Relaxed structures: amorphous Si33Sb20Te32Se15

A learned potential made each cell by melting and quenching, and DFT then relaxed it at 0 K.

A cell of the glass, with its volume free (20 Sb, 15 Se, 33 Si and 32 Te atoms), relaxed in r2SCAN+rVV10:
100
Lattice="14.7644 0 0 0 14.7644 0 0 0 14.7644" pbc="T T T"
Si 8.156 1.974 0.076
Te 11.272 11.211 0.063
Sb 11.095 4.313 0.245
Si 8.646 5.557 0.335
Si 12.44 8.99 0.304
Te 3.963 1.091 0.572
Te 2.122 8.537 0.828
Si 5.277 13.672 0.792
Se 8.962 14.727 0.851
Te 13.282 1.877 1.703
Sb 7.741 7.547 1.8
Te 3.667 12.161 1.92
Te 8.343 3.627 1.979
Si 7.199 13.953 2.09
Te 4.966 6.787 2.238
Te 7.952 11.568 2.402
Sb 13.84 6.302 2.547
Sb 11.444 7.885 2.492
Te 14.427 10.609 2.677
Te 13.106 14.052 2.706
Si 0.718 8.307 2.912
Sb 4.55 3.116 3.055
Te 1.858 4.031 3.07
Sb 5.516 10.533 3.371
Se 6.977 0.531 3.91
Sb 12.017 10.3 4.006
Sb 4.315 0.508 4.303
Se 11.391 3.304 4.305
Sb 10.956 14.247 4.637
Si 5.248 6.606 4.74
Te 6.313 4.381 5.122
Si 13.979 5.698 5.084
Si 1.692 8.298 5.056
Te 1.035 14.556 5.095
Si 0.701 3.884 5.348
Te 2.18 10.741 5.513
Te 7 8.263 5.617
Si 12.049 1.592 5.697
Te 10.133 6.689 5.71
Si 11.911 4.986 5.794
Sb 5.521 11.989 5.883
Si 14.457 1.787 6.043
Si 3.313 6.919 6.053
Si 14.599 7.586 6.283
Sb 8.416 11.665 6.304
Sb 12.76 9.363 6.65
Sb 2.761 4.465 6.916
Te 4.541 1.212 7.023
Te 12.242 13.14 6.987
Te 8.391 14.369 7.102
Si 5.579 9.712 7.17
Si 2.27 0.125 7.33
Se 8.724 2.86 7.306
Sb 8.036 5.403 7.47
Si 10.941 2.403 7.619
Sb 0.269 11.038 7.599
Se 12.31 4.193 7.942
Si 3.9 8.246 7.941
Te 0.429 1.422 8.479
Si 0.416 7.298 8.544
Si 7.325 10.607 8.454
Si 10.43 14.042 8.511
Te 2.903 12.813 8.633
Te 5.536 4.582 9.195
Te 1.438 5.157 9.299
Sb 1.857 9.286 9.346
Se 11.14 1.193 9.545
Si 5.234 7.04 9.551
Te 12.854 7.288 9.558
Se 6.208 12.228 9.609
Se 8.752 9.369 9.753
Te 9.4 5.932 10.149
Se 10.028 12.538 10.201
Si 7.431 7.61 10.388
Se 7.569 0.638 10.798
Si 7.902 13.129 10.82
Te 3.546 1.341 11.11
Se 12.828 10.786 11.117
Sb 2.049 13.698 11.189
Sb 8.048 3.813 11.384
Si 13.133 8.573 11.66
Te 4.203 7.626 11.817
Si 5.708 0.613 12.16
Se 0.39 8.082 12.539
Te 3.685 11.872 12.546
Si 6.604 7.428 12.594
Te 12.397 14.325 12.603
Se 7.737 12.348 12.956
Sb 10.051 2.483 13.113
Te 13.51 3.781 13.129
Si 12.991 11.945 13.135
Te 11.423 7.532 13.21
Si 5.651 13.274 13.243
Si 7.134 5.268 13.329
Se 5.146 4.203 13.832
Sb 14.338 1.244 13.913
Si 5.935 2.06 14.008
Se 0.321 11.621 13.969
Te 7.259 9.148 14.311
Si 14.756 9.35 14.441

A cell of the glass, with its volume free (20 Sb, 15 Se, 33 Si and 32 Te atoms), relaxed in r2SCAN+rVV10:
100
Lattice="14.7856 0 0 0 14.7856 0 0 0 14.7856" pbc="T T T"
Si 4.987 3.738 0.094
Se 10.638 11.636 0.111
Te 7.296 2.635 0.229
Sb 2.529 11.1 0.281
Te 14.558 11.005 0.452
Te 13.647 14.166 1.006
Sb 14.334 3.624 1.146
Se 4.035 8.119 1.139
Te 7.111 10.118 1.43
Te 4.132 14.367 1.43
Sb 1.874 1.95 1.536
Si 8.605 8.08 1.464
Sb 12.181 1.817 1.594
Si 9.054 11.697 1.796
Te 8.126 14.02 2.042
Se 7.497 6.157 2.147
Si 3.724 3.76 2.166
Sb 14.769 7.508 2.248
Te 10.724 8.433 2.819
Si 2.567 7.635 2.883
Si 14.371 5.09 3.252
Te 12.522 12.038 3.502
Si 10.317 10.804 3.561
Sb 5.494 2.725 3.807
Si 3.25 5.53 3.759
Se 1.553 13.17 3.828
Si 1.752 0.705 3.861
Se 3.108 9.671 3.902
Si 12.635 1.396 4.115
Se 12.379 5.308 4.418
Si 7.042 6.417 4.376
Te 9.262 3.338 4.76
Te 14.154 8.544 4.774
Sb 11.127 14.154 4.776
Si 1.25 4.994 4.866
Si 5.206 5.089 4.995
Se 6.675 8.56 5.007
Si 3.703 1.321 5.071
Si 14.717 1.329 5.158
Si 11.749 3.246 5.228
Te 5.097 14.117 5.703
Si 8.621 5.577 5.883
Te 9.379 11.113 5.919
Si 1.401 13.001 6.13
Si 0.82 3.181 6.231
Si 0.645 6.853 6.183
Si 2.586 9.771 6.159
Se 10.084 7.228 6.486
Si 8.428 8.858 6.462
Se 0.671 10.936 6.754
Si 14.632 14.566 6.915
Se 2.54 7.74 7.149
Sb 7.457 2.176 7.22
Te 12.388 13.435 7.233
Te 2.902 2.218 7.302
Se 5.215 5.378 7.3
Si 3.418 13.127 7.311
Te 4.431 10.825 7.512
Si 7.422 4.743 7.701
Te 11.852 3.089 7.764
Si 14.282 3.785 8.062
Sb 9.626 0.54 8.303
Te 14.121 6.295 8.304
Se 7.588 13.589 8.286
Te 7.398 9.263 8.722
Si 0.498 0.202 9.142
Te 5.706 1.382 9.565
Sb 2.865 13.916 9.876
Te 8.248 5.252 9.999
Te 0.531 2.636 10.058
Sb 9.332 7.909 10.223
Te 13.217 14.057 10.212
Si 7.585 13.125 10.525
Te 1.492 11.396 10.733
Sb 9.5 1.968 10.923
Te 9.893 12.078 10.873
Te 5.167 3.655 11.113
Te 5.646 11.861 11.298
Si 7.389 0.562 11.373
Sb 1.139 6.121 11.57
Te 13.408 4.916 11.93
Se 3.891 8.321 12.192
Te 7.687 8.497 12.434
Sb 14.091 12.359 12.427
Te 0.058 8.551 12.558
Si 2.232 9.829 12.781
Te 10.911 0.751 13.052
Sb 3.932 2.062 13.122
Si 6.287 0.901 13.443
Te 11.473 8.62 13.372
Sb 9.329 13.211 13.362
Sb 0.326 0.066 13.456
Se 5.634 5.667 13.75
Sb 2.933 13.621 13.746
Si 3.725 6.895 14.019
Te 10.033 5.069 14.131
Se 1.92 5.522 14.083
Si 9.337 7.531 14.059
Sb 12.626 6.221 14.298
Sb 6.278 13.349 14.656

A cell of the glass, with its volume free (20 Sb, 15 Se, 33 Si and 32 Te atoms), relaxed in r2SCAN+rVV10:
100
Lattice="14.6467 0 0 0 14.6467 0 0 0 14.6467" pbc="T T T"
Sb 8.264 13.626 0.113
Te 12.797 11.433 0.294
Te 10.842 4.73 0.432
Te 6.488 5.926 0.429
Sb 7.797 1.755 0.674
Si 0.195 5.752 0.841
Te 9.058 9.573 0.921
Si 14.318 8.076 1.125
Te 1.673 9.674 1.424
Te 2.592 5.154 1.486
Sb 10.486 2.124 1.553
Sb 4.863 12.635 1.652
Te 1.947 1.15 1.926
Se 13.781 4.103 2.095
Sb 11.193 10.679 2.43
Sb 7.596 12.276 2.546
Te 14 0.018 2.648
Sb 5.853 2.536 2.656
Si 1.235 3.454 2.774
Si 6.248 6.791 2.813
Sb 12.498 8.14 3.053
Te 5.203 9.022 3.257
Te 8.674 6.376 3.455
Sb 4.417 0.083 3.62
Te 11.055 14.565 3.804
Se 5.083 5.386 4.226
Sb 1.315 7.49 4.345
Te 7.739 2.387 4.753
Te 2.481 11.986 4.753
Sb 11.653 2.711 4.981
Si 1.079 3.448 5.087
Te 13.989 9.324 5.092
Sb 7.597 9.404 5.068
Te 6.776 13.589 5.162
Si 14.299 14.464 5.189
Se 3.238 2.795 5.647
Sb 7.309 5.05 5.587
Si 14.008 2.011 5.793
Te 12.287 13.036 5.837
Si 0.478 5.576 5.945
Se 10.109 10.359 6.134
Sb 3.622 8.073 6.18
Si 6.169 11.305 6.179
Te 12.563 5.511 6.297
Si 1.629 13.806 6.278
Si 3.86 10.732 6.455
Si 2.981 0.927 7.038
Sb 10.374 1.209 7.19
Te 6.679 8.231 7.511
Te 5.182 0.128 7.749
Si 14.092 2.157 8.106
Si 1.264 5.858 8.16
Se 13.875 11.532 8.194
Te 5.089 4.295 8.316
Si 9.658 10.375 8.291
Si 1.265 12.663 8.335
Si 13.029 4.236 8.473
Te 9.028 3.401 8.579
Te 2.153 8.118 8.63
Te 7.118 11.02 8.617
Se 3.149 11.361 8.578
Si 1.719 1.994 8.733
Si 12.387 0.74 8.908
Si 2.643 4.153 8.929
Te 8.504 13.718 8.891
Si 12.598 13.08 9.393
Te 10.005 8.172 9.462
Si 10.387 12.207 9.557
Se 14.227 5.705 9.727
Si 11.16 3.797 9.821
Si 1.271 13.525 10.565
Si 5.066 4.53 10.846
Si 11.599 1.775 10.874
Te 2.061 1.204 11.077
Se 2.803 4.575 11.205
Te 6.267 6.741 11.314
Se 11.03 5.384 11.466
Sb 5.902 2.153 11.601
Te 13.412 8.991 11.604
Si 10.906 9.215 11.603
Te 13.665 13.115 11.682
Sb 9.45 0.744 11.924
Te 9.885 11.517 11.936
Te 5.148 12.956 11.945
Se 2.13 10.167 11.955
Si 2.683 12.372 12.051
Se 13.164 2.313 12.476
Sb 8.277 3.213 12.861
Si 12.38 4.383 13.078
Se 14.429 5.422 13.241
Se 2.855 7.058 13.343
Si 5.134 7.335 13.502
Sb 10.594 7.925 13.86
Si 2.926 9.269 13.905
Te 4.442 1.929 14.035
Se 5.212 9.56 14.044
Se 2.107 13.34 14.05
Si 12.949 9.052 14.096
Si 4.349 14.012 14.1
Sb 10.959 0.001 14.303

A cell of the glass, with its volume free (20 Sb, 15 Se, 33 Si and 32 Te atoms), relaxed in r2SCAN+rVV10:
100
Lattice="14.7007 0 0 0 14.7007 0 0 0 14.7007" pbc="T T T"
Te 12.011 9.774 0.221
Te 9.697 13.529 0.206
Se 1.283 8.634 0.293
Te 2.06 14.192 0.287
Se 4.461 10.845 0.504
Si 13.454 11.812 0.543
Te 12.869 5.312 1.066
Si 0.701 10.667 1.24
Si 11.638 0.163 1.285
Si 2.623 11.99 1.33
Sb 2.3 5.192 1.822
Te 3.892 2.147 1.856
Se 6.361 13.943 1.999
Si 8.343 12.849 2.216
Se 11.374 2.103 2.311
Si 1.314 7.511 2.3
Si 5.488 11.859 2.268
Te 8.56 4.932 2.391
Sb 4.947 6.261 2.526
Si 12.589 8.921 2.554
Te 12.99 13.222 2.648
Si 13.803 6.93 2.724
Se 7.449 10.732 2.685
Sb 7.972 2.216 2.753
Te 14.567 10.252 3.631
Te 3.464 12.384 3.703
Sb 3.326 8.363 3.814
Te 10.449 8.935 3.813
Sb 5.51 2.198 4.237
Si 2.287 4.344 4.343
Si 4.63 4.623 4.512
Te 9.176 13.542 4.516
Te 1.72 1.895 4.645
Sb 10.033 1.681 4.742
Se 13.582 6.172 4.891
Sb 11.182 11.436 5.136
Si 0.997 5.772 5.708
Te 7.081 7.468 5.671
Se 13.194 2.301 5.923
Se 10.448 4.547 6.078
Si 2.392 7.592 6.166
Si 5.534 5.599 6.43
Si 0.601 2.349 6.897
Te 9.01 10.882 6.944
Sb 2.592 13.554 7.14
Se 11.975 8.23 7.165
Sb 0.92 9.579 7.198
Te 12.251 13.687 7.209
Se 6.847 3.904 7.342
Te 8.777 0.896 7.462
Si 11.936 3.39 7.48
Te 5.42 14.072 7.503
Si 0.674 4.567 7.709
Si 8.87 4.949 7.74
Te 5.116 10.382 7.705
Si 3.826 6.551 7.751
Si 8.319 7.22 7.867
Si 9.976 8.841 8.095
Te 3.767 2.687 8.296
Si 2.761 11.168 8.275
Te 14.395 12.818 8.647
Si 10.466 2.166 8.801
Si 13.308 4.847 8.758
Sb 1.469 0.843 8.897
Si 2.648 4.847 8.939
Si 12.822 7.156 9.021
Si 4.81 8.256 9.031
Sb 10.23 13.105 9.149
Te 0.459 8.024 9.518
Se 9.665 4.146 9.728
Sb 6.969 7.329 10.097
Sb 5.06 0.076 10.216
Si 10.239 9.399 10.344
Se 11.611 11.211 10.494
Te 11.394 0.729 10.642
Si 2.94 10.918 10.595
Se 3.611 8.75 10.952
Te 7.817 14.641 11.004
Te 13.546 3.773 11.066
Te 11.415 7.297 11.123
Sb 7.803 9.874 11.099
Te 6.396 3.967 11.279
Sb 2.91 5.302 11.556
Te 4.683 12.365 11.683
Te 0.879 10.855 12.074
Si 7.594 2.031 12.376
Sb 1.066 13.603 12.389
Sb 0.235 5.828 12.507
Te 2.911 2.701 12.716
Sb 12.985 13.218 13.044
Te 9.725 2.889 13.457
Te 5.338 7.19 13.613
Si 6.25 4.852 13.654
Sb 7.577 8.936 13.899
Se 6.24 1.201 14.011
Se 12.881 0.838 14.206
Te 9.582 7.022 14.206
Si 4.892 3.001 14.351
Si 8.431 4.788 14.573
Sb 0.452 3.869 14.656

A cell of the glass, with its volume free (20 Sb, 15 Se, 33 Si and 32 Te atoms), relaxed in r2SCAN+rVV10:
100
Lattice="14.7825 0 0 0 14.7825 0 0 0 14.7825" pbc="T T T"
Te 2.353 10.228 0.006
Sb 14.736 1.577 0.088
Te 3.278 3.197 0.404
Sb 6.141 14.738 0.506
Se 12.395 2.593 0.831
Si 5.675 6.163 0.884
Sb 6.152 11.949 1.126
Se 10.192 12.093 1.107
Si 2.655 14.017 1.389
Si 10.158 14.393 1.386
Si 3.526 11.86 1.467
Se 7.356 4.784 1.592
Si 3.833 5.19 1.89
Se 8.214 0.696 1.952
Te 9.895 7.804 2.061
Se 6.042 8.067 2.075
Te 13.877 10.841 2.118
Te 0.37 14.559 2.251
Se 2.046 6.474 2.501
Te 4.422 0.462 2.771
Si 7.758 6.683 2.809
Si 11.72 11.968 2.874
Te 11.667 14.46 3.456
Te 13.486 7.171 3.598
Te 9.845 3.494 3.706
Te 2.977 10.891 3.705
Se 4.593 4.624 3.987
Si 9.862 9.067 4.222
Se 8.185 10.724 4.278
Sb 12.586 3.424 4.485
Si 2.458 5.402 4.476
Te 1.222 3.155 4.698
Sb 14.095 9.703 4.749
Si 11.612 10.496 4.713
Sb 4.844 12.551 4.957
Si 7.752 6.196 5.129
Sb 8.666 0.052 5.433
Si 12.959 5.789 5.594
Si 8.504 4.019 5.783
Si 9.404 7.597 5.981
Te 5.848 7.591 6.08
Te 14.214 13.187 6.091
Te 3.394 14.594 6.245
Te 1.99 7.015 6.343
Te 6.906 2.151 6.351
Si 8.495 10.98 6.577
Si 10.848 11.125 6.835
Si 11.142 6.391 6.967
Si 10.656 0.388 7.131
Si 0.003 5.659 7.112
Te 4.144 10.765 7.119
Sb 12.139 2.536 7.178
Si 7.78 8.806 7.213
Si 11.947 13.2 7.312
Si 10.202 4.292 7.422
Te 7.381 13.107 7.393
Sb 0.805 3.164 7.479
Te 3.596 3.489 7.845
Si 3.11 12.835 8.027
Si 0.767 12.611 8.247
Si 11.39 9.755 8.726
Si 11.818 7.438 8.948
Se 0.373 10.457 8.995
Sb 9.35 0.634 9.381
Te 14.192 6.653 9.356
Sb 7.582 8.01 9.63
Si 12.6 13.068 9.551
Te 9.384 4.354 9.868
Si 13.075 10.84 9.945
Te 14.762 14.341 9.947
Te 9.285 10.249 10.156
Si 3.561 4.086 10.273
Se 3.524 6.383 10.315
Te 5.288 9.454 10.341
Te 3.966 13.563 10.299
Sb 11.27 2.354 10.709
Te 5.685 2.837 10.731
Sb 6.346 12.023 10.882
Te 10.562 13.372 10.966
Sb 10.518 6.913 11.267
Te 1.487 3.268 11.461
Si 13.131 10.286 12.235
Se 12.318 5.406 12.36
Te 0.23 8.56 12.368
Te 7.841 0.448 12.613
Sb 1.618 12.069 12.748
Sb 3.379 6.913 12.831
Si 9.862 1.967 12.916
Sb 13.128 0.05 12.968
Se 11.35 9.139 13.035
Sb 6.526 2.965 13.412
Se 8.974 4.005 13.406
Se 5.837 6.075 13.386
Te 6.061 10.703 13.386
Si 2.028 4.69 13.499
Te 2.779 14.515 13.67
Sb 13.746 12.218 13.947
Sb 13.246 7.129 14.059
Si 11.247 0.934 14.519
Se 0.186 5.112 14.698

A cell of the glass, with its volume free (20 Sb, 15 Se, 33 Si and 32 Te atoms), relaxed in r2SCAN+rVV10:
100
Lattice="14.7499 0 0 0 14.7499 0 0 0 14.7499" pbc="T T T"
Se 14.006 11.263 0.116
Sb 14.457 6.884 0.255
Te 10.096 10.237 0.3
Se 2.387 13.045 0.258
Te 11.637 6.96 0.526
Si 8.662 3.591 0.781
Si 6.454 12.126 0.767
Se 7.911 5.749 0.903
Si 8.82 12.296 0.957
Se 5.508 14.172 1.218
Te 3.276 5.739 1.791
Se 3.838 9.327 1.778
Se 7.435 2.128 2.015
Te 10.83 3.591 2.079
Si 10.407 14.448 2.193
Si 5.749 10.468 2.329
Te 7.739 8.901 2.441
Te 12.901 14.33 2.375
Te 14.55 3.622 2.735
Te 0.299 8.159 2.821
Sb 12.39 9.369 2.827
Sb 1.834 1.692 3.02
Si 9.466 1.706 2.991
Si 4.194 7.554 3.241
Se 9.379 12.604 3.188
Sb 4.068 3.544 3.494
Si 6.353 7.649 4.158
Te 11.54 7.113 4.357
Te 7.456 5.42 4.549
Te 5.273 11.359 4.679
Sb 6.94 14.31 4.7
Sb 12.918 1.033 4.845
Te 13.172 11.241 4.84
Si 13.986 6.848 4.858
Si 0.213 4.705 4.981
Si 0.834 0.829 5.343
Te 9.049 1.525 5.435
Te 4.59 1.016 5.457
Te 3.001 7.531 5.502
Si 6.623 9.415 5.73
Sb 2.757 4.727 5.785
Te 9.138 9.692 5.895
Sb 1.412 13.077 6.037
Sb 11.785 13.741 6.624
Se 13.794 3.682 6.794
Se 14.479 7.919 6.812
Te 5.949 5.025 6.921
Sb 12.512 9.589 6.982
Se 7.787 13.389 7.009
Si 0.772 2.112 7.345
Sb 6.322 2.168 7.405
Si 14.123 13.295 7.656
Te 6.021 9.361 8.218
Si 8.548 9.728 8.358
Sb 3.085 13.018 8.47
Te 10.968 0.939 8.676
Sb 1.46 4.35 8.679
Si 0.005 0.436 8.846
Te 1.885 10.482 8.834
Se 4.242 1.425 8.933
Sb 13.923 11.225 9.273
Sb 6.564 12.965 9.288
Se 4.128 5.047 9.432
Te 9.941 7.96 9.483
Te 9.18 11.877 9.565
Te 12.113 4.84 9.76
Te 7.871 4.517 9.934
Si 12.972 1.066 10.154
Si 1.574 14.26 10.309
Te 0.502 7.042 10.41
Sb 3.208 7.494 10.507
Te 7.58 0.471 10.736
Si 5.359 1.628 10.931
Si 5.584 3.991 10.921
Si 13.463 3.146 11.131
Si 0.201 12.685 11.406
Sb 1.227 3.638 11.508
Sb 12.93 9.047 11.68
Si 9.511 8.606 11.937
Si 1.862 1.164 11.956
Si 11.152 5.145 12.065
Si 8.876 4.617 12.242
Te 13.048 14.246 12.253
Sb 10.665 10.919 12.374
Te 7.079 8.283 12.644
Si 4.028 1.077 12.782
Si 11.301 7.333 12.767
Si 5.245 4.899 13.039
Se 1.894 9.809 13.123
Te 5.656 11.804 13.123
Te 3.546 6.73 13.217
Se 8.601 2.661 13.432
Si 7.34 5.898 13.434
Te 12.554 3.485 13.452
Si 1.024 11.919 13.508
Si 14.488 9.26 13.755
Sb 0.097 0.995 13.878
Si 4.319 13.79 14.023
Te 4.468 2.944 14.493
Se 9.726 14.162 14.748
